Relaxed structures from a DFT study of these cases:
- (cyclopentadienyl)tris(dimethylamido)hafnium adsorbed on a full inhibitor layer of acetic acid (bound by AcOH → C2H3O2* + ½ H2; 6.7 per nm²) on bare Cu(111)
- the reaction HfCp(NMe2)3 → C11H22HfN3* + H* (by C-H scission; HfCp(NMe2)3 = (cyclopentadienyl)tris(dimethylamido)hafnium) at a full inhibitor layer of acetic acid (bound by AcOH → C2H3O2* + ½ H2; 6.7 per nm²) on bare Cu(111)
- the reaction [C2H3O2]* + HfCp(NMe2)3 → NMe2* + [C2H3O2]Hf(C5H5)(NMe2)2* (HfCp(NMe2)3 = (cyclopentadienyl)tris(dimethylamido)hafnium) at a full inhibitor layer of acetic acid (bound by AcOH → C2H3O2* + ½ H2; 6.7 per nm²) on bare Cu(111)
- (cyclopentadienyl)tris(dimethylamido)hafnium adsorbed on a full inhibitor layer of acetic acid (bound by AcOH → C2H3O2* + ½ H2; 6.7 per nm²), less one molecule per cell, on bare Cu(111)
- the reaction HfCp(NMe2)3 → C11H22HfN3* + H* (by C-H scission; HfCp(NMe2)3 = (cyclopentadienyl)tris(dimethylamido)hafnium) at a full inhibitor layer of acetic acid (bound by AcOH → C2H3O2* + ½ H2; 6.7 per nm²), less one molecule per cell, on bare Cu(111)
- the reaction HfCp(NMe2)3 → Hf(C5H5)(NMe2)2* + NMe2* (HfCp(NMe2)3 = (cyclopentadienyl)tris(dimethylamido)hafnium) at a full inhibitor layer of acetic acid (bound by AcOH → C2H3O2* + ½ H2; 6.7 per nm²), less one molecule per cell, on bare Cu(111)
- the reaction [C2H3O2]* + HfCp(NMe2)3 → NMe2* + [C2H3O2]Hf(C5H5)(NMe2)2* (HfCp(NMe2)3 = (cyclopentadienyl)tris(dimethylamido)hafnium) at a full inhibitor layer of acetic acid (bound by AcOH → C2H3O2* + ½ H2; 6.7 per nm²), less one molecule per cell, on bare Cu(111)

They can include metastable forms and reference structures, such as a clean host or a free molecule. Learned potentials proposed many of the starting structures, and made any amorphous part.

A slab (C18Cu108H27O18), relaxed in r2SCAN+rVV10 with the first 54 atoms held:
171
Lattice="13.0813 0 0 -6.5407 11.3288 0 0 0 25" pbc="T T F"
Cu 2.907 0 6
Cu 7.267 0 6
Cu 11.628 0 6
Cu 0.727 1.259 6
Cu 5.087 1.259 6
Cu 9.448 1.259 6
Cu -1.454 2.518 6
Cu 2.907 2.518 6
Cu 7.267 2.518 6
Cu 0.727 3.776 6
Cu 5.087 3.776 6
Cu 9.448 3.776 6
Cu -1.454 5.035 6
Cu 2.907 5.035 6
Cu 7.267 5.035 6
Cu -3.634 6.294 6
Cu 0.727 6.294 6
Cu 5.087 6.294 6
Cu -1.454 7.553 6
Cu 2.907 7.553 6
Cu 7.267 7.553 6
Cu -3.634 8.811 6
Cu 0.727 8.811 6
Cu 5.087 8.811 6
Cu -5.814 10.07 6
Cu -1.453 10.07 6
Cu 2.907 10.07 6
Cu 1.454 0 8.056
Cu 5.814 0 8.056
Cu 10.174 0 8.056
Cu -0.727 1.259 8.056
Cu 3.634 1.259 8.056
Cu 7.994 1.259 8.056
Cu 1.454 2.518 8.056
Cu 5.814 2.518 8.056
Cu 10.174 2.518 8.056
Cu -0.727 3.776 8.056
Cu 3.634 3.776 8.056
Cu 7.994 3.776 8.056
Cu -2.907 5.035 8.056
Cu 1.454 5.035 8.056
Cu 5.814 5.035 8.056
Cu -0.727 6.294 8.056
Cu 3.634 6.294 8.056
Cu 7.994 6.294 8.056
Cu -2.907 7.553 8.056
Cu 1.454 7.553 8.056
Cu 5.814 7.553 8.056
Cu -5.087 8.811 8.056
Cu -0.727 8.811 8.056
Cu 3.634 8.811 8.056
Cu -2.907 10.07 8.056
Cu 1.454 10.07 8.056
Cu 5.814 10.07 8.056
Cu 2.163 1.231 10.142
Cu 10.915 1.209 10.061
Cu 6.516 1.258 10.108
Cu 0.012 2.49 10.098
Cu 8.708 2.513 10.082
Cu 6.508 3.743 10.107
Cu 10.876 3.77 10.105
Cu -0.005 5.006 10.082
Cu 8.716 5.009 10.11
Cu -2.206 6.289 10.103
Cu 2.184 6.271 10.108
Cu 6.503 6.264 10.068
Cu -0.008 7.545 10.091
Cu 8.722 7.537 10.083
Cu -2.203 8.807 10.143
Cu 2.189 8.806 10.096
Cu 6.519 8.81 10.071
Cu -0.008 10.037 10.092
Cu -4.359 10.054 10.121
Cu 4.362 10.062 10.145
Cu -2.188 11.323 10.142
Cu 2.186 11.305 10.059
Cu 6.519 11.315 10.071
Cu 4.342 2.496 10.183
Cu 2.171 3.751 10.157
Cu 4.331 5.012 10.171
Cu 4.364 7.547 10.162
Cu 7.308 0 12.038
Cu 9.482 1.235 12.007
Cu 11.58 2.45 12.027
Cu 7.232 5.03 12.046
Cu 7.218 7.538 12.004
Cu 7.247 10.038 12.049
Cu 0.603 1.202 12.13
Cu 7.302 2.497 12.144
Cu -1.495 5.024 12.105
Cu 0.711 6.256 12.054
Cu 9.383 6.255 12.148
Cu -1.481 7.565 12.109
Cu 2.896 7.553 12.129
Cu 0.757 8.778 12.128
Cu -1.407 10.03 12.142
Cu 2.91 10.13 12.126
Cu 5.158 1.227 12.23
Cu 2.877 2.468 12.195
Cu 0.628 3.701 12.174
Cu 9.503 3.736 12.215
Cu 5.09 3.762 12.206
Cu 2.835 5.024 12.214
Cu 5.075 6.303 12.208
Cu -3.67 8.768 12.186
Cu 5.079 8.821 12.19
Cu -3.617 11.293 12.167
O 6.595 11.133 13.591
O -0.978 6.448 13.711
O 8.398 3.168 13.847
O 1.658 8.255 13.943
O 2.804 0.04 14.124
O 2.8 2.28 14.142
Cu -1.654 3.628 14.085
O 5.301 3.976 14.14
O 8.824 6.316 14.057
O -4.101 8.555 14.115
O 5.249 9.424 14.076
O -1.009 10.032 14.064
O 2.529 10.311 14.113
O 5.547 0.944 14.188
O 0.567 3.86 14.171
O 2.384 5.168 14.153
O 5.248 6.224 14.173
C 5.766 10.535 14.358
C 8.711 7.438 14.636
C 2.207 9.197 14.604
C 2.726 1.155 14.703
C 1.452 4.569 14.747
C 5.266 5.089 14.731
C -0.978 11.124 14.702
C 8.909 2.651 14.905
C -1.328 6.282 14.948
O 10.138 2.57 15.124
O -1.706 5.186 15.389
H 10.985 0.391 15.49
H -1.941 8.236 15.486
C 5.397 11.206 15.642
H 6.942 2.387 15.703
H -0.251 7.927 15.721
C -1.238 7.479 15.838
H 12.682 0.619 15.921
H 8.038 1.001 15.862
C 7.965 2.09 15.922
H 7.083 7.438 15.964
C 8.175 7.437 16.041
H 3.506 8.392 16.024
C 2.548 8.921 16.04
C 2.517 1.163 16.196
C 1.391 4.706 16.243
C 5.287 5.05 16.236
C -0.926 11.001 16.205
H 1.629 1.754 16.424
H 5.266 10.465 16.429
H 1.51 5.756 16.514
H 1.809 8.271 16.507
H -0.058 10.405 16.494
H -1.813 10.458 16.534
H 2.402 0.153 16.583
H 4.749 4.171 16.588
H 0.459 4.315 16.641
H 6.326 4.964 16.564
H 8.486 6.536 16.568
H -4.594 8.333 16.573
H 2.671 9.845 16.6
H 5.655 0.644 16.687
H 3.366 1.654 16.674
H 2.238 4.163 16.666
H 4.862 5.959 16.656
H 8.279 2.391 16.922
H -1.438 7.208 16.872

A slab (C29Cu108H50HfN3O18), relaxed in r2SCAN+rVV10 with the first 54 atoms held:
209
Lattice="13.0813 0 0 -6.5407 11.3288 0 0 0 30" pbc="T T F"
Cu 2.907 0 6
Cu 7.267 0 6
Cu 11.628 0 6
Cu 0.727 1.259 6
Cu 5.087 1.259 6
Cu 9.448 1.259 6
Cu -1.454 2.518 6
Cu 2.907 2.518 6
Cu 7.267 2.518 6
Cu 0.727 3.776 6
Cu 5.087 3.776 6
Cu 9.448 3.776 6
Cu -1.454 5.035 6
Cu 2.907 5.035 6
Cu 7.267 5.035 6
Cu -3.634 6.294 6
Cu 0.727 6.294 6
Cu 5.087 6.294 6
Cu -1.454 7.553 6
Cu 2.907 7.553 6
Cu 7.267 7.553 6
Cu -3.634 8.811 6
Cu 0.727 8.811 6
Cu 5.087 8.811 6
Cu -5.814 10.07 6
Cu -1.453 10.07 6
Cu 2.907 10.07 6
Cu 1.454 0 8.056
Cu 5.814 0 8.056
Cu 10.174 0 8.056
Cu -0.727 1.259 8.056
Cu 3.634 1.259 8.056
Cu 7.994 1.259 8.056
Cu 1.454 2.518 8.056
Cu 5.814 2.518 8.056
Cu 10.174 2.518 8.056
Cu -0.727 3.776 8.056
Cu 3.634 3.776 8.056
Cu 7.994 3.776 8.056
Cu -2.907 5.035 8.056
Cu 1.454 5.035 8.056
Cu 5.814 5.035 8.056
Cu -0.727 6.294 8.056
Cu 3.634 6.294 8.056
Cu 7.994 6.294 8.056
Cu -2.907 7.553 8.056
Cu 1.454 7.553 8.056
Cu 5.814 7.553 8.056
Cu -5.087 8.811 8.056
Cu -0.727 8.811 8.056
Cu 3.634 8.811 8.056
Cu -2.907 10.07 8.056
Cu 1.454 10.07 8.056
Cu 5.814 10.07 8.056
Cu 2.179 1.248 10.114
Cu 6.511 1.204 10.143
Cu 10.929 1.223 10.112
Cu -0.016 2.522 10.133
Cu 8.714 2.502 10.058
Cu 6.505 3.741 10.083
Cu 10.91 3.745 10.127
Cu 2.169 3.752 10.142
Cu -0.024 5.005 10.098
Cu 4.351 5.008 10.138
Cu 8.712 5.021 10.069
Cu -2.204 6.276 10.102
Cu 2.175 6.262 10.067
Cu 6.53 6.276 10.085
Cu 4.373 7.533 10.101
Cu -4.361 7.56 10.091
Cu -0.016 7.553 10.077
Cu -2.206 8.814 10.123
Cu 2.172 8.795 10.06
Cu 6.532 8.797 10.126
Cu -0.014 10.054 10.13
Cu 4.379 10.071 10.078
Cu 2.161 11.316 10.067
Cu 6.527 11.295 10.118
Cu 4.351 2.495 10.188
Cu -4.385 10.069 10.185
Cu -2.214 11.322 10.16
Cu 9.421 1.258 12.011
Cu 7.257 4.955 12.049
Cu 0.717 6.274 12.024
Cu 2.893 7.539 12.045
Cu 2.935 10.078 11.994
Cu 0.67 1.245 12.05
Cu 7.291 2.487 12.079
Cu 9.417 3.753 12.096
Cu 2.896 5.06 12.133
Cu 9.394 6.244 12.101
Cu 7.257 7.527 12.093
Cu -1.474 7.562 12.078
Cu 0.752 8.756 12.116
Cu 5.013 8.813 12.11
Cu -1.446 10.055 12.139
Cu 2.833 0.014 12.226
Cu 5.14 1.228 12.236
Cu 2.88 2.519 12.193
Cu 11.583 2.473 12.208
Cu 0.678 3.788 12.214
Cu 5.116 3.757 12.212
Cu -1.528 5.011 12.171
Cu 5.112 6.301 12.152
Cu -3.629 8.806 12.189
Cu 7.184 10.047 12.198
Cu 0.8 11.279 12.228
O -1.086 6.507 13.746
O 8.256 6.668 13.808
H 9.337 1.384 14.038
O 2.675 5.446 14.049
O 1.272 8.547 14.035
O 4.715 9.156 14.043
H 10.533 0.048 14.082
N 11.356 2.01 14.107
O 5.376 6.273 14.105
O 6.863 9.779 14.14
O -1.345 10.08 14.081
O 2.571 0.233 14.187
O 5.313 0.985 14.208
O 2.751 2.467 14.156
O 5.333 4.026 14.155
O 0.705 4.386 14.166
O -3.638 8.52 14.186
O 1.437 10.779 14.165
Cu 10.792 3.822 14.312
H -0.092 0.686 14.437
C 10.311 1.063 14.439
C -4.327 7.562 14.584
C 1.545 9.617 14.647
C 2.611 1.362 14.744
H 0.239 2.417 14.713
C 1.68 5.003 14.679
C 5.353 5.163 14.699
C 5.759 9.49 14.67
C -1.293 11.165 14.719
C -0.506 1.633 14.812
O 8.591 3.692 14.859
C -1.472 6.4 14.957
O -2.114 5.404 15.373
H 10.164 0.994 15.534
H -1.427 8.445 15.463
H 6.412 2.54 15.62
H 7.559 1.257 15.941
H -0.717 1.48 15.884
C 8.427 3.156 15.946
C -1.124 7.496 15.906
C 8.466 7.388 16.046
H -0.038 7.526 15.996
H 2.959 8.83 16
C 2.075 9.467 16.052
C 2.453 1.423 16.245
C 7.266 2.27 16.24
C 1.676 5.233 16.166
C 5.387 5.19 16.207
H 7.386 7.3 16.172
C 5.667 9.582 16.174
C -1.31 11.035 16.222
H 2.276 6.107 16.412
H 8.923 6.452 16.377
H 4.917 10.332 16.434
H 1.553 1.99 16.488
H 6.429 5.105 16.524
H 0.662 5.342 16.539
H -2.155 10.407 16.506
H 2.333 10.432 16.484
H -0.398 10.529 16.547
H 4.835 4.344 16.615
H 2.12 4.358 16.647
H 4.984 6.129 16.583
H -4.231 8.226 16.625
H 5.328 8.627 16.58
H 6.628 9.857 16.602
H 2.381 0.427 16.677
H 5.164 0.672 16.711
H 3.3 1.961 16.673
H 1.338 8.968 16.683
H -0.687 3.566 16.804
O 9.318 3.281 16.909
H -1.589 7.333 16.877
H 7.03 2.263 17.305
C -0.785 3.469 17.876
H 12.007 1.276 18.154
H 9.354 0.759 18.418
H 7.609 6.25 18.48
C -1.013 2.265 18.587
H -0.671 5.575 18.567
H 7.45 4.507 18.748
Hf 9.955 3.548 18.775
C -0.793 4.529 18.805
H 7.799 0.455 19.188
C 7.845 5.436 19.177
H -3.456 7.41 19.276
C 8.806 0.864 19.362
N 9.28 5.337 19.42
N 8.752 2.25 19.778
C -1.152 2.583 19.962
C -3.288 6.57 19.965
H 9.301 0.223 20.108
C -1.023 3.984 20.095
H 7.294 5.618 20.111
H -2.219 6.498 20.156
H 11.741 1.881 20.76
H 6.982 2.069 20.913
H -3.787 6.825 20.912
C 8.022 2.416 21.013
H -1.095 4.539 21.019
H 8.002 3.466 21.308
H 8.474 1.841 21.836

A slab (C29Cu108H50HfN3O18), relaxed in r2SCAN+rVV10 with the first 54 atoms held:
209
Lattice="13.0813 0 0 -6.5407 11.3288 0 0 0 30" pbc="T T F"
Cu 2.907 0 6
Cu 7.267 0 6
Cu 11.628 0 6
Cu 0.727 1.259 6
Cu 5.087 1.259 6
Cu 9.448 1.259 6
Cu -1.454 2.518 6
Cu 2.907 2.518 6
Cu 7.267 2.518 6
Cu 0.727 3.776 6
Cu 5.087 3.776 6
Cu 9.448 3.776 6
Cu -1.454 5.035 6
Cu 2.907 5.035 6
Cu 7.267 5.035 6
Cu -3.634 6.294 6
Cu 0.727 6.294 6
Cu 5.087 6.294 6
Cu -1.454 7.553 6
Cu 2.907 7.553 6
Cu 7.267 7.553 6
Cu -3.634 8.811 6
Cu 0.727 8.811 6
Cu 5.087 8.811 6
Cu -5.814 10.07 6
Cu -1.453 10.07 6
Cu 2.907 10.07 6
Cu 1.454 0 8.056
Cu 5.814 0 8.056
Cu 10.174 0 8.056
Cu -0.727 1.259 8.056
Cu 3.634 1.259 8.056
Cu 7.994 1.259 8.056
Cu 1.454 2.518 8.056
Cu 5.814 2.518 8.056
Cu 10.174 2.518 8.056
Cu -0.727 3.776 8.056
Cu 3.634 3.776 8.056
Cu 7.994 3.776 8.056
Cu -2.907 5.035 8.056
Cu 1.454 5.035 8.056
Cu 5.814 5.035 8.056
Cu -0.727 6.294 8.056
Cu 3.634 6.294 8.056
Cu 7.994 6.294 8.056
Cu -2.907 7.553 8.056
Cu 1.454 7.553 8.056
Cu 5.814 7.553 8.056
Cu -5.087 8.811 8.056
Cu -0.727 8.811 8.056
Cu 3.634 8.811 8.056
Cu -2.907 10.07 8.056
Cu 1.454 10.07 8.056
Cu 5.814 10.07 8.056
Cu 2.184 1.241 10.113
Cu 6.505 1.241 10.073
Cu 10.931 1.224 10.109
Cu -0.006 2.507 10.118
Cu 8.721 2.505 10.057
Cu 10.914 3.738 10.126
Cu 2.176 3.75 10.146
Cu 6.497 3.757 10.08
Cu -0.022 5.002 10.085
Cu 4.344 5.017 10.149
Cu 8.714 5.02 10.071
Cu -2.208 6.276 10.098
Cu 2.183 6.266 10.083
Cu 6.522 6.285 10.089
Cu -0.015 7.541 10.066
Cu 4.358 7.54 10.13
Cu -4.366 7.562 10.095
Cu -2.202 8.819 10.139
Cu 2.188 8.802 10.081
Cu 6.521 8.801 10.129
Cu -0.016 10.039 10.095
Cu 4.354 10.073 10.137
Cu 2.188 11.31 10.057
Cu 6.523 11.288 10.125
Cu 4.345 2.503 10.185
Cu -4.383 10.063 10.178
Cu -2.196 11.317 10.158
Cu 7.287 0.01 12.029
Cu 9.417 1.277 12.018
Cu 7.261 4.962 12.048
Cu 0.705 6.251 12.018
Cu 0.702 1.227 12.055
Cu 7.299 2.511 12.057
Cu 9.441 3.752 12.122
Cu -1.531 5.01 12.148
Cu 9.39 6.243 12.101
Cu 2.875 7.537 12.104
Cu 7.258 7.53 12.099
Cu -1.47 7.554 12.079
Cu 0.72 8.757 12.087
Cu 5.018 8.82 12.134
Cu 2.854 10.109 12.106
Cu 5.148 1.249 12.2
Cu 2.885 2.498 12.211
Cu 11.621 2.457 12.19
Cu 0.685 3.772 12.162
Cu 5.113 3.768 12.216
Cu 2.89 5.048 12.17
Cu 5.107 6.302 12.17
Cu -3.601 8.795 12.199
Cu 7.219 10.04 12.199
Cu -1.406 10.056 12.192
Cu -3.652 11.316 12.194
O -1.11 6.481 13.754
O 8.266 6.659 13.818
O 1.553 8.087 13.888
H 4.293 11.314 13.949
H 9.554 1.232 13.989
O 2.894 0.105 14.145
O 5.706 1.082 14.116
N 11.55 1.965 14.109
O 0.629 4.31 14.091
O 2.634 5.293 14.122
O 5.317 6.251 14.124
O 4.877 9.041 14.073
O 6.98 9.8 14.15
O -0.898 10.169 14.12
O 2.249 10.197 14.065
O 2.808 2.346 14.179
O 5.237 4.009 14.162
O -3.563 8.469 14.194
H 0.132 0.658 14.342
C 10.548 0.948 14.38
Cu -2.013 3.758 14.363
C -4.305 7.551 14.597
C 2.009 9.069 14.561
C 2.873 1.216 14.737
H 8.612 2.953 14.657
C 1.612 4.842 14.691
C 5.233 5.141 14.718
C 5.895 9.451 14.693
C -0.719 11.286 14.682
C -0.299 1.564 14.793
H 0.435 2.361 14.766
C -1.54 6.368 14.944
H 7.936 4.499 15.219
H 6.997 2.981 15.319
O -2.183 5.352 15.334
C 7.99 3.431 15.42
H -1.147 8.404 15.426
H 10.382 0.809 15.458
H -0.513 1.314 15.844
C -1.215 7.441 15.929
C 8.428 7.42 16.048
C 2.296 8.836 16.015
H 7.344 0.121 16.14
H 7.347 7.306 16.132
H 3.019 8.02 16.076
C -0.28 11.299 16.121
C 2.893 1.196 16.244
C 1.547 4.905 16.19
C 5.159 5.169 16.223
C 5.785 9.579 16.191
H 8.877 6.505 16.445
H -0.238 7.191 16.353
H 5.04 10.345 16.418
H 0.518 4.933 16.542
H 1.389 8.528 16.534
H 2.703 9.732 16.477
H 3.162 0.208 16.613
H 5.812 0.811 16.648
H 1.899 1.457 16.616
H 3.592 1.948 16.612
H 2.004 3.99 16.577
H 4.63 4.291 16.589
H 6.17 5.156 16.639
H 2.115 5.754 16.568
H 4.664 6.079 16.557
H -4.315 8.288 16.609
H 5.427 8.642 16.62
H 6.739 9.859 16.63
H -0.52 10.362 16.621
H -1.942 7.459 16.738
C 8.554 3.15 16.761
H -1.252 3.233 16.756
O 8.928 1.961 17.064
O 8.689 4.047 17.643
C -1.236 3.222 17.838
H -0.577 1.154 18.323
H -1.984 5.256 18.328
H 1.707 10.63 18.524
C -0.886 2.132 18.662
C -1.618 4.301 18.675
Hf 9.723 2.542 19.027
H 7.575 0.837 19.086
H 4.021 10.052 19.09
C 8.284 0.04 19.337
N 9.628 0.567 19.527
H 8.33 5.163 19.675
C 3.989 10.825 19.875
C -1.069 2.529 20.012
C -1.505 3.877 20.018
H 5.003 11.191 20.026
H 1.373 10.881 20.251
N 8.446 3.215 20.476
C 8.04 4.606 20.566
H 6.948 4.694 20.668
H 3.672 10.321 20.801
H -0.904 1.917 20.886
H -1.744 4.462 20.894
H 8.485 5.098 21.446
H 8.398 1.476 21.653
C 8.07 2.514 21.688
H 6.98 2.531 21.833
H 8.517 2.981 22.58

A slab (C29Cu108H50HfN3O18), relaxed in r2SCAN+rVV10 with the first 54 atoms held:
209
Lattice="13.0813 0 0 -6.5407 11.3288 0 0 0 30" pbc="T T F"
Cu 2.907 0 6
Cu 7.267 0 6
Cu 11.628 0 6
Cu 0.727 1.259 6
Cu 5.087 1.259 6
Cu 9.448 1.259 6
Cu -1.454 2.518 6
Cu 2.907 2.518 6
Cu 7.267 2.518 6
Cu 0.727 3.776 6
Cu 5.087 3.776 6
Cu 9.448 3.776 6
Cu -1.454 5.035 6
Cu 2.907 5.035 6
Cu 7.267 5.035 6
Cu -3.634 6.294 6
Cu 0.727 6.294 6
Cu 5.087 6.294 6
Cu -1.454 7.553 6
Cu 2.907 7.553 6
Cu 7.267 7.553 6
Cu -3.634 8.811 6
Cu 0.727 8.811 6
Cu 5.087 8.811 6
Cu -5.814 10.07 6
Cu -1.453 10.07 6
Cu 2.907 10.07 6
Cu 1.454 0 8.056
Cu 5.814 0 8.056
Cu 10.174 0 8.056
Cu -0.727 1.259 8.056
Cu 3.634 1.259 8.056
Cu 7.994 1.259 8.056
Cu 1.454 2.518 8.056
Cu 5.814 2.518 8.056
Cu 10.174 2.518 8.056
Cu -0.727 3.776 8.056
Cu 3.634 3.776 8.056
Cu 7.994 3.776 8.056
Cu -2.907 5.035 8.056
Cu 1.454 5.035 8.056
Cu 5.814 5.035 8.056
Cu -0.727 6.294 8.056
Cu 3.634 6.294 8.056
Cu 7.994 6.294 8.056
Cu -2.907 7.553 8.056
Cu 1.454 7.553 8.056
Cu 5.814 7.553 8.056
Cu -5.087 8.811 8.056
Cu -0.727 8.811 8.056
Cu 3.634 8.811 8.056
Cu -2.907 10.07 8.056
Cu 1.454 10.07 8.056
Cu 5.814 10.07 8.056
Cu -0.001 7.548 10.04
Cu 2.168 1.25 10.149
Cu 6.515 1.25 10.056
Cu 10.923 1.263 10.098
Cu 4.337 2.494 10.126
Cu 8.741 2.524 10.083
Cu 2.149 3.734 10.088
Cu 6.531 3.76 10.05
Cu -0.029 5.002 10.123
Cu 4.352 5.027 10.081
Cu 8.713 4.991 10.105
Cu -2.181 6.257 10.072
Cu 2.165 6.291 10.075
Cu 6.526 6.285 10.124
Cu 8.704 7.553 10.09
Cu -2.215 8.824 10.11
Cu 2.185 8.795 10.1
Cu -0.026 10.049 10.067
Cu 4.351 10.034 10.117
Cu -6.518 11.304 10.126
Cu -2.202 11.321 10.128
Cu 2.194 11.298 10.064
Cu -0.032 2.495 10.211
Cu 4.36 7.537 10.155
Cu 6.535 8.79 10.158
Cu -4.377 10.051 10.172
Cu 10.901 3.752 10.261
Cu 9.446 1.227 12.036
Cu 7.304 2.463 12.023
Cu 2.878 5.037 12.014
Cu 9.449 6.241 12.021
Cu 0.709 6.295 12.047
Cu -1.472 7.545 11.994
Cu 0.741 11.324 12.007
Cu 5.095 3.756 12.054
Cu 7.28 4.977 12.095
Cu 0.726 8.84 12.062
Cu 5.063 11.32 12.065
Cu 0.706 1.245 12.202
Cu 5.137 1.254 12.156
Cu 2.931 2.538 12.187
Cu 0.685 3.769 12.178
Cu 5.028 6.276 12.198
Cu 2.868 7.526 12.154
Cu 7.277 7.478 12.163
Cu -3.618 8.758 12.205
Cu 5.066 8.81 12.194
Cu 7.243 10.036 12.222
Cu -1.423 10.063 12.15
Cu 2.875 10.073 12.178
Cu -3.616 11.307 12.166
Cu 9.419 3.745 12.309
Cu -1.493 5.032 12.289
Cu 11.535 2.448 12.473
O -0.117 7.432 13.589
O 6.257 4.096 13.694
H 8.536 1.203 13.914
O 1.407 4.518 13.928
O 7.754 6.95 14.041
O 2.931 0.043 14.121
O 5.511 1.12 14.091
O 1.039 1.232 14.128
O 3.178 3.157 14.125
O 2.642 7.583 14.115
O -3.426 8.14 14.107
O 2.393 9.816 14.107
O -0.984 10.201 14.076
O 9.376 3.852 14.214
O -1.454 5.784 14.238
O 5.041 5.901 14.2
O 5.14 8.856 14.164
O 7.162 9.804 14.196
C 5.749 4.933 14.535
C -0.748 6.772 14.501
H 10.454 0.133 14.626
C 2.378 4.014 14.582
C 8.8 7.372 14.626
C 1.993 0.636 14.704
N 10.988 2.196 14.662
C 2.544 8.696 14.687
C -0.99 11.322 14.657
C 6.178 9.251 14.754
H 12.178 0.505 14.873
C 8.506 1.725 14.887
H 7.55 2.242 14.948
H -0.102 2.807 14.875
C 9.598 2.779 15.003
C 11.159 0.809 15.109
H -1.315 4.054 15.242
C -1.062 3.006 15.334
H 8.564 0.952 15.649
H 3.011 5.542 15.862
H 9.505 5.873 15.912
C -0.557 7.274 15.893
H -0.654 8.36 15.877
C 2.582 4.542 15.972
C 6.076 4.653 15.961
C 9.038 6.86 16.018
H 7.164 4.601 16.051
C 2.026 0.677 16.208
H 11.028 0.745 16.202
H 5.682 3.664 16.214
H 0.463 7.024 16.197
C 2.607 8.737 16.191
C -0.911 11.301 16.161
C 6.234 9.073 16.251
H -1.004 2.728 16.394
O 9.604 3.173 16.368
H 2.788 1.4 16.51
H 3.262 3.914 16.542
H 1.623 4.634 16.481
H 8.096 6.723 16.545
H 5.738 8.144 16.531
H 3.438 9.382 16.477
H -1.681 10.633 16.55
H 0.061 10.905 16.462
H 1.062 0.983 16.613
H 5.502 0.973 16.569
H 5.663 5.408 16.625
H -1.264 6.825 16.58
H -3.386 7.526 16.573
H 2.76 7.745 16.612
H 7.264 9.085 16.601
H 1.692 9.174 16.591
H -4.225 11.03 16.595
H 5.703 9.904 16.724
H 9.138 0.055 17.344
H -0.272 4.627 17.405
H -1.935 5.159 17.652
C -1.06 4.738 18.162
C 9.168 0.568 18.29
Hf 9.769 3.029 18.314
H 6.956 4.011 18.35
H 7.102 1.382 18.476
H 0.575 2.719 18.712
H 7.035 5.745 18.668
N -1.391 3.474 18.795
C 8.094 1.272 18.89
H -0.722 5.485 18.897
H 11.267 0.259 18.95
C 7.372 4.76 19.027
C 10.287 0.672 19.141
N 8.812 4.674 19.084
C -0.236 2.9 19.436
H 9.104 6.66 19.743
H -0.48 1.951 19.911
H 6.912 4.605 20.019
C 9.336 5.624 20.037
C 8.546 1.784 20.13
H -2.664 5.531 20.13
H 0.169 3.571 20.208
C 9.902 1.427 20.279
H 7.967 2.377 20.821
H 8.9 5.475 21.04
H 10.538 1.699 21.108
